Relaxed structures from a DFT study of Mn substituting for Al at the Σ5 (310)[001] symmetric tilt grain boundary in L12 Al3Sc

They can include metastable forms and reference structures, such as a clean host or a free molecule. Learned potentials proposed many of the starting structures, and made any amorphous part.

A periodic cell (Al131MnSc44, net moment 3.1 μB), relaxed in r2SCAN with the first 24 atoms held:
176
Lattice="8.1732 0 0 4.0866 12.923 0 0 0 29.1493" pbc="T T T"
Al 3.065 8.679 0.652
Al 7.152 8.679 0.652
Al 3.065 2.18 0.864
Al 7.152 2.18 0.864
Al 1.022 0.281 1.239
Al 5.108 0.281 1.239
Al 5.108 6.674 1.205
Al 9.195 6.674 1.205
Al 3.065 4.714 1.862
Al 7.152 4.714 1.862
Sc 7.152 11.267 1.947
Sc 11.238 11.267 1.947
Al 3.065 8.885 27.265
Al 7.152 8.885 27.265
Al 3.065 2.257 27.366
Al 7.152 2.257 27.366
Sc 5.108 10.694 28.375
Sc 9.195 10.694 28.375
Al 7.152 12.734 28.604
Al 11.238 12.734 28.604
Sc 5.108 3.984 28.725
Sc 9.195 3.984 28.725
Al 3.065 6.12 28.768
Al 7.152 6.12 28.768
Al 5.108 9.31 2.433
Al 9.195 9.31 2.434
Al 1.022 2.918 2.504
Al 5.109 2.917 2.504
Sc 3.065 7.354 3.218
Sc 7.152 7.354 3.218
Al 3.065 0.918 3.257
Al 7.152 0.918 3.257
Al 5.108 5.425 3.853
Al 9.194 5.425 3.853
Al 5.107 11.903 3.852
Al 9.194 11.903 3.852
Sc 3.065 3.512 4.538
Sc 7.152 3.512 4.538
Al 7.15 9.944 4.49
Al 11.237 9.944 4.49
Al 5.108 8.008 5.149
Al 9.195 8.008 5.15
Al 1.022 1.558 5.155
Al 5.108 1.558 5.155
Al 3.064 6.074 5.816
Al 7.151 6.074 5.816
Sc 7.15 12.536 5.79
Sc 11.237 12.536 5.79
Al 5.107 10.588 6.438
Al 9.194 10.588 6.437
Al 5.108 4.142 6.471
Al 9.194 4.142 6.472
Al 3.065 2.194 7.112
Al 7.15 2.194 7.112
Sc 3.063 8.645 7.111
Sc 7.15 8.646 7.111
Al 1.02 0.257 7.735
Al 5.106 0.258 7.735
Al 5.107 6.709 7.749
Al 9.194 6.708 7.748
Sc 3.064 4.772 8.423
Sc 7.148 4.772 8.423
Al 7.151 11.232 8.372
Al 11.235 11.232 8.372
Al 5.106 9.276 9.048
Al 9.193 9.278 9.048
Al 1.019 2.834 9.07
Al 5.106 2.833 9.072
Sc 3.063 0.878 9.678
Sc 7.149 0.878 9.677
Al 7.15 7.341 9.75
Al 3.063 7.34 9.75
Al 5.106 11.883 10.304
Al 9.193 11.883 10.307
Al 5.105 5.448 10.371
Al 9.192 5.447 10.364
Sc 7.148 9.939 10.914
Sc 11.237 9.939 10.914
Al 3.066 3.422 11.017
Al 7.148 3.422 11.017
Al 1.02 1.498 11.653
Al 5.108 1.496 11.656
Al 5.106 8.037 11.773
Al 9.193 8.039 11.77
Al 7.149 12.458 12.322
Al 11.237 12.458 12.321
Sc 3.058 6.003 12.376
Sc 7.156 6.004 12.375
Al 5.108 4.014 12.698
Al 9.193 4.014 12.687
Al 9.193 10.642 12.788
Al 5.106 10.653 12.794
Sc 3.067 2.199 13.798
Sc 7.146 2.199 13.799
Al 5.107 0.142 14.046
Al 1.02 0.17 14.037
Al 5.108 6.773 14.224
Al 9.195 6.866 14.233
Sc 3.081 8.93 14.155
Sc 7.135 8.931 14.157
Al 5.108 4.248 15.233
Al 9.198 4.264 15.213
Al 5.107 10.726 15.459
Al 9.192 10.662 15.453
Al 3.033 6.319 15.82
Al 7.185 6.319 15.819
Al 7.152 12.63 15.826
Al 11.237 12.631 15.827
Sc 1.023 1.665 16.513
Sc 5.108 1.672 16.515
Al 5.109 8.208 16.457
Mn 9.193 8.235 16.464
Al 3.064 3.629 16.994
Al 7.154 3.629 16.992
Al 7.174 9.978 17.08
Al 11.213 9.979 17.08
Sc 5.109 5.577 17.791
Sc 9.195 5.555 17.793
Al 5.109 12.012 17.834
Al 9.194 12.021 17.826
Al 3.066 1.034 18.424
Al 7.152 1.034 18.423
Al 3.024 7.52 18.384
Al 7.193 7.52 18.386
Al 1.023 2.984 19.06
Al 5.109 2.988 19.059
Sc 5.108 9.421 19.116
Sc 9.194 9.443 19.137
Al 3.063 4.926 19.716
Al 7.153 4.926 19.716
Al 7.147 11.373 19.725
Al 11.241 11.373 19.725
Sc 1.022 0.392 20.361
Sc 5.109 0.392 20.363
Al 5.109 6.857 20.378
Al 9.195 6.855 20.389
Al 3.065 2.337 21.007
Al 7.151 2.338 21.007
Al 3.065 8.783 21.039
Al 7.152 8.784 21.039
Sc 5.108 4.282 21.673
Sc 9.195 4.277 21.681
Al 5.108 10.731 21.682
Al 9.195 10.733 21.688
Al 3.064 6.211 22.318
Al 7.152 6.211 22.318
Al 7.153 12.666 22.307
Al 11.239 12.666 22.307
Al 1.022 1.688 22.943
Al 5.109 1.69 22.942
Sc 5.109 8.146 22.988
Sc 9.195 8.148 22.996
Al 3.066 3.639 23.615
Al 7.151 3.638 23.615
Al 7.153 10.086 23.642
Al 11.239 10.086 23.642
Sc 5.109 12.039 24.25
Al 5.109 5.571 24.314
Al 9.195 5.571 24.317
Sc 9.196 12.039 24.251
Al 3.066 1.031 24.875
Al 7.153 1.031 24.876
Al 3.067 7.464 24.936
Al 7.153 7.464 24.936
Sc 1.022 2.97 25.485
Sc 5.109 2.97 25.485
Al 5.108 9.488 25.588
Al 9.195 9.489 25.59
Al 7.151 11.405 26.225
Al 11.238 11.405 26.225
Al 3.065 4.864 26.339
Al 7.152 4.864 26.339
Al 1.021 0.449 26.897
Al 5.108 0.449 26.896
Sc 5.108 6.901 26.942
Sc 9.195 6.901 26.94

A periodic cell (Al131MnSc44, net moment 3.6 μB), relaxed in r2SCAN with the first 24 atoms held:
176
Lattice="8.1732 0 0 4.0866 12.923 0 0 0 29.1493" pbc="T T T"
Al 3.065 8.679 0.652
Al 7.152 8.679 0.652
Al 3.065 2.18 0.864
Al 7.152 2.18 0.864
Al 1.022 0.281 1.239
Al 5.108 0.281 1.239
Al 5.108 6.674 1.205
Al 9.195 6.674 1.205
Al 3.065 4.714 1.862
Al 7.152 4.714 1.862
Sc 7.152 11.267 1.947
Sc 11.238 11.267 1.947
Al 3.065 8.885 27.265
Al 7.152 8.885 27.265
Al 3.065 2.257 27.366
Al 7.152 2.257 27.366
Sc 5.108 10.694 28.375
Sc 9.195 10.694 28.375
Al 7.152 12.734 28.604
Al 11.238 12.734 28.604
Sc 5.108 3.984 28.725
Sc 9.195 3.984 28.725
Al 3.065 6.12 28.768
Al 7.152 6.12 28.768
Al 5.108 9.311 2.434
Al 9.195 9.31 2.434
Al 1.022 2.919 2.503
Al 5.109 2.919 2.503
Sc 3.066 7.356 3.218
Sc 7.152 7.356 3.218
Al 3.065 0.919 3.255
Al 7.152 0.919 3.255
Al 5.108 5.428 3.853
Al 9.195 5.428 3.853
Al 5.107 11.905 3.851
Al 9.194 11.904 3.851
Sc 3.066 3.516 4.537
Sc 7.152 3.516 4.537
Al 7.152 9.945 4.491
Al 11.237 9.945 4.491
Al 1.022 1.561 5.153
Al 5.108 1.562 5.152
Al 5.108 8.011 5.151
Al 9.195 8.01 5.152
Al 3.064 6.078 5.818
Al 7.151 6.077 5.818
Sc 7.151 12.539 5.787
Sc 11.237 12.539 5.787
Al 5.108 10.591 6.438
Al 9.194 10.59 6.437
Al 5.108 4.147 6.472
Al 9.194 4.147 6.47
Al 3.065 2.199 7.108
Al 7.15 2.199 7.108
Sc 3.064 8.647 7.115
Sc 7.15 8.647 7.116
Al 1.02 0.261 7.728
Al 5.107 0.261 7.731
Al 5.107 6.713 7.753
Al 9.194 6.712 7.754
Sc 3.063 4.777 8.423
Sc 7.15 4.777 8.423
Al 7.149 11.236 8.368
Al 11.237 11.236 8.368
Al 9.193 9.284 9.048
Al 1.019 2.835 9.057
Al 5.106 2.841 9.074
Al 5.107 9.278 9.052
Sc 3.064 0.883 9.667
Sc 7.149 0.883 9.667
Al 3.059 7.345 9.759
Al 7.154 7.345 9.759
Al 5.106 11.892 10.302
Al 9.193 11.889 10.302
Al 9.192 5.435 10.387
Al 5.106 5.455 10.373
Sc 7.151 9.948 10.914
Sc 11.235 9.948 10.914
Al 3.046 3.429 11.02
Al 7.167 3.429 11.02
Al 1.02 1.516 11.637
Al 5.107 1.511 11.646
Al 9.193 8.049 11.789
Al 5.106 8.052 11.775
Al 7.151 12.474 12.317
Al 11.235 12.474 12.317
Sc 3.06 6.004 12.393
Sc 7.154 6.004 12.394
Al 5.106 4.02 12.682
Al 9.194 4.017 12.75
Al 5.106 10.662 12.789
Al 9.193 10.665 12.789
Sc 3.059 2.227 13.807
Sc 7.154 2.227 13.808
Al 1.02 0.185 14.018
Al 5.107 0.189 14.026
Al 5.108 6.81 14.214
Al 9.195 6.79 14.207
Sc 3.064 8.958 14.158
Sc 7.151 8.959 14.157
Al 5.11 4.261 15.214
Mn 9.195 4.328 15.231
Al 5.107 10.751 15.444
Al 9.194 10.755 15.44
Al 3.041 6.225 15.77
Al 7.176 6.225 15.771
Al 7.155 12.649 15.817
Al 11.236 12.649 15.818
Al 5.11 8.219 16.442
Al 9.197 8.226 16.431
Sc 1.021 1.662 16.492
Sc 5.109 1.674 16.513
Al 3.026 3.632 16.966
Al 7.191 3.633 16.968
Al 7.152 10.024 17.081
Al 11.236 10.023 17.08
Sc 5.109 5.579 17.792
Sc 9.195 5.591 17.811
Al 5.108 12.021 17.828
Al 9.194 12.019 17.831
Al 3.065 1.037 18.418
Al 7.153 1.037 18.419
Al 3.069 7.505 18.417
Al 7.147 7.505 18.417
Al 1.022 2.985 19.06
Al 5.109 2.991 19.05
Sc 5.108 9.419 19.111
Sc 9.194 9.418 19.112
Al 3.067 4.913 19.715
Al 7.15 4.914 19.716
Al 7.151 11.37 19.726
Al 11.237 11.37 19.725
Sc 1.023 0.389 20.363
Sc 5.109 0.394 20.358
Al 5.109 6.851 20.385
Al 9.195 6.851 20.392
Al 3.063 2.335 21.009
Al 7.153 2.334 21.009
Al 3.065 8.783 21.044
Al 7.152 8.783 21.044
Sc 5.108 4.274 21.678
Sc 9.195 4.274 21.684
Al 5.109 10.727 21.683
Al 9.196 10.728 21.683
Al 3.065 6.209 22.317
Al 7.152 6.209 22.317
Al 7.152 12.663 22.306
Al 11.238 12.663 22.306
Al 1.022 1.685 22.943
Al 5.108 1.686 22.942
Sc 5.109 8.144 22.995
Sc 9.196 8.144 22.996
Al 3.066 3.635 23.616
Al 7.152 3.635 23.617
Al 7.153 10.083 23.64
Al 11.239 10.083 23.64
Sc 5.109 12.035 24.249
Sc 9.196 12.036 24.249
Al 5.109 5.569 24.316
Al 9.195 5.569 24.318
Al 3.066 1.028 24.876
Al 7.153 1.028 24.876
Al 3.067 7.461 24.938
Al 7.154 7.461 24.938
Sc 1.022 2.969 25.486
Sc 5.108 2.969 25.486
Al 5.108 9.487 25.59
Al 9.195 9.487 25.589
Al 7.151 11.404 26.226
Al 11.238 11.404 26.226
Al 3.065 4.863 26.339
Al 7.152 4.863 26.34
Al 1.022 0.447 26.896
Al 5.108 0.448 26.896
Sc 5.108 6.901 26.942
Sc 9.195 6.901 26.942

A slab (Al131MnSc44, net moment 2.6 μB), relaxed in r2SCAN with the first 24 atoms held:
176
Lattice="8.1732 0 0 4.0866 12.923 0 0 0 42.1" pbc="T T F"
Al 3.065 2.261 19.645
Al 7.152 2.261 19.645
Al 3.065 8.894 19.55
Al 7.152 8.894 19.55
Sc 5.108 10.706 20.662
Sc 9.195 10.706 20.662
Al 7.152 12.741 20.888
Al 11.238 12.741 20.888
Sc 5.108 3.992 20.997
Sc 9.195 3.992 20.997
Al 3.065 6.126 21.046
Al 7.152 6.126 21.046
Al 3.065 8.679 22.084
Al 7.152 8.679 22.084
Al 3.065 2.187 22.296
Al 7.152 2.187 22.296
Al 5.108 6.667 22.637
Al 9.195 6.667 22.637
Al 1.022 0.276 22.675
Al 5.108 0.276 22.675
Al 3.065 4.716 23.289
Al 7.152 4.716 23.289
Sc 7.152 11.261 23.374
Sc 11.238 11.261 23.374
Al 9.196 6.701 6.505
Al 5.107 6.799 6.474
Sc 2.973 9.003 6.665
Sc 7.244 9 6.663
Al 5.107 4.335 7.472
Al 9.194 4.262 7.482
Al 5.11 10.872 7.564
Mn 9.196 10.669 7.962
Al 7.256 12.432 8.028
Al 11.136 12.431 8.028
Al 3.082 6.327 8.168
Al 7.137 6.327 8.166
Sc 1.023 1.572 8.568
Sc 5.111 1.659 8.615
Al 9.195 8.23 8.779
Al 5.106 8.269 8.762
Al 3.054 3.63 9.282
Al 7.161 3.631 9.281
Al 7.139 10.046 9.433
Al 11.255 10.046 9.432
Al 5.109 11.987 10.05
Sc 5.11 5.597 10.139
Sc 9.196 5.62 10.125
Al 9.196 12.024 10.093
Al 3.064 1.021 10.599
Al 7.154 1.021 10.6
Al 3.074 7.52 10.743
Al 7.146 7.521 10.745
Al 1.024 2.965 11.269
Al 5.111 2.971 11.289
Sc 9.197 9.432 11.446
Sc 5.109 9.428 11.46
Al 3.061 4.887 12.003
Al 7.158 4.887 12.004
Al 7.149 11.379 12.011
Al 11.244 11.379 12.011
Sc 1.023 0.394 12.616
Sc 5.109 0.389 12.612
Al 5.11 6.845 12.704
Al 9.197 6.843 12.701
Al 3.064 2.328 13.252
Al 7.155 2.328 13.253
Al 3.064 8.79 13.362
Al 7.152 8.79 13.361
Sc 5.109 4.259 13.958
Sc 9.196 4.253 13.959
Al 5.11 10.737 13.976
Al 9.197 10.735 13.981
Al 3.066 6.198 14.621
Al 7.153 6.198 14.62
Al 7.153 12.672 14.575
Al 11.239 12.672 14.576
Al 1.023 1.684 15.211
Al 5.109 1.682 15.21
Sc 5.109 8.145 15.293
Sc 9.196 8.143 15.292
Al 3.066 3.631 15.896
Al 7.153 3.631 15.896
Al 7.154 10.088 15.931
Al 11.238 10.087 15.931
Sc 5.109 12.041 16.528
Sc 9.196 12.042 16.534
Al 5.108 5.566 16.604
Al 9.196 5.566 16.606
Al 3.065 1.033 17.152
Al 7.152 1.033 17.152
Al 3.065 7.459 17.227
Al 7.152 7.459 17.228
Sc 1.022 2.966 17.764
Sc 5.109 2.967 17.764
Al 5.109 9.494 17.877
Al 9.195 9.493 17.878
Al 7.152 11.412 18.508
Al 11.24 11.412 18.508
Al 3.066 4.866 18.62
Al 7.152 4.865 18.621
Al 1.022 0.453 19.178
Al 5.109 0.454 19.178
Sc 5.109 6.909 19.225
Sc 9.195 6.909 19.225
Al 1.021 2.923 23.929
Al 5.107 2.923 23.929
Al 5.109 9.308 23.863
Al 9.196 9.308 23.864
Sc 3.065 7.354 24.644
Sc 7.151 7.354 24.644
Al 3.064 0.915 24.686
Al 7.151 0.915 24.686
Al 5.108 5.429 25.287
Al 9.194 5.429 25.287
Al 5.109 11.903 25.281
Al 9.196 11.904 25.281
Al 7.152 9.945 25.919
Al 11.239 9.945 25.919
Sc 3.063 3.516 25.958
Sc 7.15 3.516 25.958
Al 1.021 1.565 26.587
Al 5.107 1.565 26.587
Al 5.108 8.012 26.576
Al 9.195 8.012 26.576
Al 3.063 6.079 27.248
Al 7.15 6.079 27.248
Sc 7.152 12.541 27.221
Sc 11.239 12.541 27.221
Al 5.107 4.146 27.904
Al 9.193 4.146 27.904
Al 5.108 10.597 27.869
Al 9.194 10.597 27.869
Al 3.064 2.208 28.544
Al 7.15 2.208 28.544
Sc 3.065 8.654 28.533
Sc 7.151 8.654 28.533
Al 1.022 0.277 29.169
Al 5.109 0.277 29.169
Al 5.108 6.727 29.18
Al 9.194 6.727 29.181
Al 7.152 11.25 29.813
Al 11.239 11.25 29.813
Sc 3.064 4.791 29.867
Sc 7.151 4.791 29.867
Al 1.022 2.849 30.499
Al 5.109 2.849 30.499
Al 5.108 9.301 30.47
Al 9.194 9.301 30.47
Sc 3.065 0.907 31.114
Sc 7.152 0.907 31.114
Al 3.064 7.376 31.181
Al 7.151 7.376 31.181
Al 5.109 11.906 31.744
Al 9.195 11.906 31.743
Al 5.108 5.422 31.834
Al 9.195 5.422 31.834
Sc 7.152 9.973 32.37
Sc 11.239 9.973 32.369
Al 3.064 3.471 32.478
Al 7.151 3.471 32.478
Al 1.022 1.52 33.117
Al 5.108 1.52 33.117
Al 5.107 8.034 33.09
Al 9.194 8.034 33.09
Sc 3.064 6.075 33.779
Sc 7.151 6.075 33.779
Al 7.152 12.476 33.857
Al 11.238 12.476 33.857
Al 5.108 4.102 34.297
Al 9.194 4.102 34.297
Al 5.11 10.725 34.255
Al 9.197 10.725 34.255
Sc 3.064 2.188 35.085
Sc 7.151 2.188 35.085
Al 1.02 0.212 35.593
Al 5.106 0.212 35.593

A slab (Al131MnSc44, net moment 2.7 μB), relaxed in r2SCAN with the first 24 atoms held:
176
Lattice="8.1732 0 0 4.0866 12.923 0 0 0 42.1" pbc="T T F"
Al 3.065 2.261 19.645
Al 7.152 2.261 19.645
Al 3.065 8.894 19.55
Al 7.152 8.894 19.55
Sc 5.108 10.706 20.662
Sc 9.195 10.706 20.662
Al 7.152 12.741 20.888
Al 11.238 12.741 20.888
Sc 5.108 3.992 20.997
Sc 9.195 3.992 20.997
Al 3.065 6.126 21.046
Al 7.152 6.126 21.046
Al 3.065 8.679 22.084
Al 7.152 8.679 22.084
Al 3.065 2.187 22.296
Al 7.152 2.187 22.296
Al 5.108 6.667 22.637
Al 9.195 6.667 22.637
Al 1.022 0.276 22.675
Al 5.108 0.276 22.675
Al 3.065 4.716 23.289
Al 7.152 4.716 23.289
Sc 7.152 11.261 23.374
Sc 11.238 11.261 23.374
Al 5.115 6.744 6.538
Al 9.189 6.745 6.538
Sc 3.064 8.927 6.703
Sc 7.151 8.952 6.662
Al 5.108 4.283 7.497
Al 9.192 4.284 7.499
Al 5.082 10.763 7.649
Al 9.222 10.762 7.649
Al 7.152 12.45 8.047
Al 11.237 12.459 8.135
Al 3.066 6.288 8.182
Al 7.153 6.329 8.202
Sc 1.023 1.621 8.606
Sc 5.109 1.623 8.606
Al 5.061 8.266 8.813
Al 9.237 8.266 8.812
Al 3.064 3.623 9.296
Al 7.15 3.63 9.298
Al 7.153 10.028 9.419
Mn 11.237 10.055 9.405
Sc 5.112 5.601 10.144
Sc 9.191 5.603 10.144
Al 5.059 11.958 10.059
Al 9.244 11.959 10.058
Al 3.066 0.996 10.601
Al 7.152 1.028 10.616
Al 7.152 7.516 10.747
Al 3.066 7.579 10.694
Al 1.022 2.965 11.291
Al 5.109 2.965 11.291
Sc 5.123 9.42 11.468
Sc 9.181 9.42 11.467
Al 11.239 11.355 11.938
Al 3.065 4.887 12.008
Al 7.152 4.883 12.014
Al 7.152 11.385 11.989
Sc 1.024 0.388 12.607
Sc 5.107 0.388 12.607
Al 5.101 6.843 12.705
Al 9.204 6.843 12.705
Al 3.065 2.327 13.256
Al 7.152 2.326 13.258
Al 3.065 8.789 13.362
Al 7.151 8.789 13.367
Sc 5.107 4.259 13.965
Sc 9.197 4.259 13.965
Al 5.1 10.739 13.971
Al 9.206 10.74 13.972
Al 3.065 6.199 14.629
Al 7.152 6.198 14.624
Al 7.152 12.674 14.572
Al 11.239 12.668 14.564
Al 1.025 1.684 15.21
Al 5.106 1.683 15.209
Sc 5.108 8.145 15.293
Sc 9.197 8.146 15.293
Al 3.065 3.63 15.899
Al 7.152 3.631 15.898
Al 7.152 10.089 15.93
Al 11.239 10.088 15.93
Sc 5.107 12.042 16.526
Sc 9.197 12.042 16.526
Al 5.11 5.566 16.609
Al 9.194 5.566 16.608
Al 3.065 1.033 17.149
Al 7.152 1.034 17.147
Al 3.065 7.46 17.23
Al 7.152 7.459 17.229
Sc 1.022 2.966 17.765
Sc 5.109 2.966 17.765
Al 5.109 9.495 17.876
Al 9.195 9.496 17.877
Al 7.152 11.413 18.506
Al 11.239 11.412 18.506
Al 3.066 4.865 18.623
Al 7.153 4.866 18.622
Al 1.022 0.452 19.176
Al 5.109 0.453 19.176
Sc 5.109 6.91 19.227
Sc 9.195 6.91 19.226
Al 1.021 2.923 23.929
Al 5.107 2.923 23.929
Al 5.109 9.308 23.863
Al 9.196 9.308 23.864
Sc 3.065 7.354 24.644
Sc 7.151 7.354 24.644
Al 3.064 0.916 24.686
Al 7.151 0.915 24.686
Al 5.107 5.429 25.287
Al 9.194 5.429 25.287
Al 5.109 11.904 25.281
Al 9.196 11.904 25.281
Al 7.152 9.945 25.919
Al 11.239 9.946 25.919
Sc 3.063 3.516 25.959
Sc 7.15 3.515 25.958
Al 1.02 1.565 26.587
Al 5.107 1.565 26.587
Al 5.108 8.012 26.576
Al 9.195 8.012 26.576
Al 3.063 6.079 27.248
Al 7.15 6.079 27.248
Sc 7.152 12.541 27.221
Sc 11.238 12.541 27.221
Al 5.107 4.146 27.904
Al 9.193 4.146 27.904
Al 5.108 10.597 27.869
Al 9.194 10.597 27.869
Al 3.064 2.208 28.544
Al 7.15 2.208 28.544
Sc 3.065 8.654 28.533
Sc 7.151 8.654 28.533
Al 1.022 0.277 29.169
Al 5.109 0.277 29.169
Al 5.108 6.727 29.18
Al 9.194 6.727 29.18
Al 7.152 11.25 29.813
Al 11.238 11.25 29.813
Sc 3.064 4.791 29.866
Sc 7.151 4.791 29.867
Al 1.022 2.849 30.499
Al 5.109 2.849 30.499
Al 5.108 9.301 30.47
Al 9.194 9.301 30.47
Sc 3.065 0.907 31.114
Sc 7.152 0.907 31.114
Al 3.064 7.376 31.181
Al 7.151 7.376 31.181
Al 5.109 11.906 31.743
Al 9.195 11.906 31.743
Al 5.108 5.422 31.834
Al 9.195 5.422 31.834
Sc 7.152 9.973 32.369
Sc 11.239 9.973 32.369
Al 3.064 3.471 32.478
Al 7.15 3.471 32.478
Al 1.022 1.52 33.117
Al 5.108 1.52 33.117
Al 5.107 8.034 33.09
Al 9.193 8.034 33.09
Sc 3.064 6.075 33.779
Sc 7.151 6.075 33.779
Al 7.151 12.476 33.857
Al 11.238 12.476 33.857
Al 5.108 4.102 34.297
Al 9.194 4.102 34.297
Al 5.11 10.725 34.255
Al 9.197 10.725 34.255
Sc 3.064 2.188 35.085
Sc 7.151 2.188 35.085
Al 1.02 0.212 35.593
Al 5.106 0.212 35.593

A slab (Al131MnSc44, net moment 3.5 μB), relaxed in r2SCAN with the first 24 atoms held:
176
Lattice="8.1732 0 0 4.0866 12.923 0 0 0 42.1" pbc="T T F"
Al 3.065 2.261 19.645
Al 7.152 2.261 19.645
Al 3.065 8.894 19.55
Al 7.152 8.894 19.55
Sc 5.108 10.706 20.662
Sc 9.195 10.706 20.662
Al 7.152 12.741 20.888
Al 11.238 12.741 20.888
Sc 5.108 3.992 20.997
Sc 9.195 3.992 20.997
Al 3.065 6.126 21.046
Al 7.152 6.126 21.046
Al 3.065 8.679 22.084
Al 7.152 8.679 22.084
Al 3.065 2.187 22.296
Al 7.152 2.187 22.296
Al 5.108 6.667 22.637
Al 9.195 6.667 22.637
Al 1.022 0.276 22.675
Al 5.108 0.276 22.675
Al 3.065 4.716 23.289
Al 7.152 4.716 23.289
Sc 7.152 11.261 23.374
Sc 11.238 11.261 23.374
Al 5.108 6.73 6.531
Al 9.197 6.738 6.526
Sc 3.085 8.928 6.673
Sc 7.132 8.928 6.67
Al 5.108 4.29 7.501
Al 9.196 4.293 7.466
Al 5.11 10.783 7.606
Al 9.196 10.754 7.637
Al 7.149 12.467 8.041
Al 11.242 12.467 8.041
Al 3.045 6.343 8.197
Al 7.174 6.347 8.196
Sc 1.021 1.619 8.605
Sc 5.109 1.633 8.61
Al 5.106 8.233 8.803
Mn 9.195 8.251 8.788
Al 3.063 3.632 9.282
Al 7.151 3.633 9.284
Al 7.176 10.002 9.414
Al 11.217 10.004 9.415
Sc 5.109 5.602 10.144
Sc 9.195 5.59 10.135
Al 5.108 11.976 10.057
Al 9.194 11.999 10.058
Al 3.064 1.014 10.604
Al 7.153 1.015 10.606
Al 3.035 7.529 10.718
Al 7.184 7.531 10.721
Al 1.022 2.964 11.283
Al 5.111 2.966 11.29
Sc 5.109 9.418 11.471
Sc 9.197 9.436 11.467
Al 3.065 4.889 12.009
Al 7.153 4.889 12.009
Al 7.148 11.376 11.989
Al 11.244 11.376 11.989
Sc 1.023 0.383 12.601
Sc 5.108 0.384 12.6
Al 5.11 6.842 12.703
Al 9.197 6.841 12.707
Al 3.066 2.325 13.255
Al 7.152 2.325 13.255
Al 3.065 8.784 13.357
Al 7.151 8.784 13.357
Sc 5.109 4.259 13.961
Sc 9.196 4.253 13.963
Al 5.11 10.738 13.974
Al 9.197 10.74 13.976
Al 3.066 6.196 14.626
Al 7.153 6.196 14.625
Al 7.153 12.672 14.572
Al 11.238 12.673 14.572
Al 1.022 1.681 15.209
Al 5.109 1.682 15.209
Sc 5.11 8.145 15.287
Sc 9.196 8.145 15.291
Al 3.067 3.629 15.897
Al 7.151 3.629 15.896
Al 7.153 10.089 15.928
Al 11.238 10.089 15.928
Sc 5.109 12.042 16.529
Sc 9.195 12.042 16.531
Al 5.108 5.565 16.607
Al 9.196 5.565 16.607
Al 3.065 1.032 17.149
Al 7.151 1.032 17.149
Al 3.066 7.459 17.226
Al 7.151 7.459 17.227
Sc 1.022 2.965 17.763
Sc 5.109 2.966 17.765
Al 5.109 9.494 17.876
Al 9.195 9.495 17.877
Al 7.153 11.413 18.506
Al 11.24 11.413 18.506
Al 3.066 4.865 18.621
Al 7.153 4.865 18.622
Al 1.022 0.453 19.176
Al 5.109 0.454 19.177
Sc 5.109 6.909 19.227
Sc 9.195 6.91 19.225
Al 1.021 2.923 23.929
Al 5.107 2.922 23.93
Al 5.109 9.308 23.864
Al 9.196 9.308 23.864
Sc 3.065 7.354 24.644
Sc 7.151 7.353 24.644
Al 3.064 0.915 24.686
Al 7.151 0.915 24.686
Al 5.108 5.429 25.287
Al 9.194 5.429 25.287
Al 5.109 11.904 25.281
Al 9.196 11.904 25.281
Al 7.152 9.945 25.919
Al 11.239 9.945 25.919
Sc 3.063 3.515 25.959
Sc 7.15 3.515 25.958
Al 1.021 1.564 26.587
Al 5.107 1.565 26.587
Al 5.108 8.012 26.576
Al 9.195 8.012 26.576
Al 3.063 6.079 27.248
Al 7.15 6.079 27.248
Sc 7.152 12.541 27.221
Sc 11.239 12.541 27.221
Al 5.107 4.146 27.904
Al 9.193 4.146 27.904
Al 5.108 10.597 27.869
Al 9.194 10.597 27.869
Al 3.064 2.208 28.545
Al 7.15 2.208 28.545
Sc 3.065 8.655 28.533
Sc 7.151 8.655 28.533
Al 1.022 0.277 29.17
Al 5.109 0.277 29.17
Al 5.108 6.727 29.181
Al 9.194 6.727 29.181
Al 7.152 11.25 29.813
Al 11.239 11.25 29.813
Sc 3.064 4.791 29.867
Sc 7.151 4.791 29.867
Al 1.022 2.849 30.499
Al 5.109 2.849 30.499
Al 5.108 9.301 30.47
Al 9.194 9.301 30.47
Sc 3.065 0.907 31.115
Sc 7.152 0.907 31.115
Al 3.064 7.376 31.182
Al 7.151 7.376 31.182
Al 5.109 11.906 31.744
Al 9.195 11.906 31.744
Al 5.108 5.422 31.835
Al 9.195 5.422 31.834
Sc 7.152 9.973 32.37
Sc 11.239 9.973 32.37
Al 3.064 3.471 32.479
Al 7.151 3.471 32.479
Al 1.022 1.52 33.118
Al 5.108 1.52 33.118
Al 5.107 8.034 33.09
Al 9.194 8.034 33.09
Sc 3.064 6.075 33.779
Sc 7.151 6.075 33.779
Al 7.152 12.476 33.857
Al 11.238 12.476 33.857
Al 5.108 4.102 34.297
Al 9.194 4.102 34.297
Al 5.11 10.725 34.256
Al 9.197 10.725 34.256
Sc 3.064 2.188 35.086
Sc 7.151 2.188 35.086
Al 1.02 0.212 35.594
Al 5.106 0.212 35.594
